Relaxed structures: Ba5Mg

Films of Ba5Mg were cut with (100) or (110) faces. Each has the bulk's composition, and bare surfaces. The in-plane lattice was held at the bulk's, and all atoms relaxed.

Ba5Mg (C2/m), relaxed in PBEsol:
{"group": "C2/m", "cell": {"a": 14.724, "b": 4.351, "c": 10.397, "beta": 112.05}, "sites": [["Ba", "2a", 0, 0, 0], ["Ba", "4i", 0.1377, 0.5, 0.3622], ["Ba", "4i", 0.1649, 0.5, 0.7891], ["Mg", "2c", 0, 0, 0.5]]}

The (100) surface of Ba5Mg (C2/m), 13.6 Å film, relaxed in PBEsol:
12
Lattice="4.3509 0 0 0 10.3973 0 0 0 24.3233" pbc="T T F"
Ba 0 0.313 6.608
Ba 0 4.572 6.666
Mg 2.175 2.476 8.661
Ba 2.175 7.577 8.934
Ba 0 0.3 10.594
Ba 0 4.469 10.946
Ba 2.175 8.033 13.378
Ba 2.175 1.805 13.729
Ba 0 4.925 15.389
Mg 0 10.026 15.662
Ba 2.175 1.791 17.716
Ba 2.175 7.93 17.657

The (110) surface of Ba5Mg (C2/m), 8.3 Å film, relaxed in PBEsol:
12
Lattice="10.3973 0 0 -2.7642 7.162 0 0 0 20.1492" pbc="T T F"
Ba 2.991 1.506 6.425
Ba 7.354 1.565 6.79
Mg 2.545 5.832 7.977
Ba 7.523 5.841 7.992
Ba 0.317 3.039 9.421
Ba 4.616 3.335 9.674
Ba 0.253 7.024 10.475
Ba 7.316 0.158 10.728
Mg 2.324 4.527 12.172
Ba 7.743 4.518 12.157
Ba 0.279 1.632 13.359
Ba 4.643 1.691 13.724
